LiCu4PAs2 (P4/mmm)

The formula and the starting structure were drawn at random, so another structure may well be more stable.

How was it computed?
VASP relaxed the cell in PBEsol, with PBE PAW potentials (Li_sv, P, Cu, As), a 520 eV cutoff, Gaussian smearing of 0.1 eV. A copy was also relaxed with the machine-learned potential PET-MAD-S 1.6.

Computing times, on virtual CPUs of a shared server
Method | k-points | One run
PBEsol (VASP) | 9×9×4 | 3.4 min on 1 CPU
revTPSS (VASP) | 9×9×4 | 7.5 min on 4 CPUs
PET-MAD-S 1.6 | n/a | under 1 s on 1 CPU
One run is the wall time to compute the 8-atom cell from scratch, at fixed geometry with those k-points, plus any analysis of its bands, orbitals and charges, which differs between methods.

A machine-learned potential finds that this structure, once disturbed, distorts and gains at least 121 meV per atom. The density of states is a broadened average over interpolated bands, and can be 20% or more from the value at the Fermi level itself. The formation energy's elemental references include orthorhombic P.

Where are the atoms?
The crystal is tetragonal, P4/mmm (No. 123), with a = 3.780 Å, c = 10.602 Å. Its sites are Li 1d (1/2, 1/2, 1/2); P 1a (0, 0, 0); Cu 4i (0, 1/2, 0.1269); As 2h (1/2, 1/2, 0.2679).

What is known of its stability?
At 0 K, PET-MAD-S 1.6 finds it unstable, with imaginary vibration at the zone centre (down to 93i cm⁻¹).

What does the calculation predict?
Property | PBEsol | PET-MAD-S 1.6
Formation energy (eV/atom) | 0.001 | −0.032
Volume per atom (Å³) | 18.94 | 18.85
Density of states at E_F (states/eV per atom) | 0.52 | n/a

It has no band gap in PBEsol, and the states at the Fermi level are mainly Cu d and As p.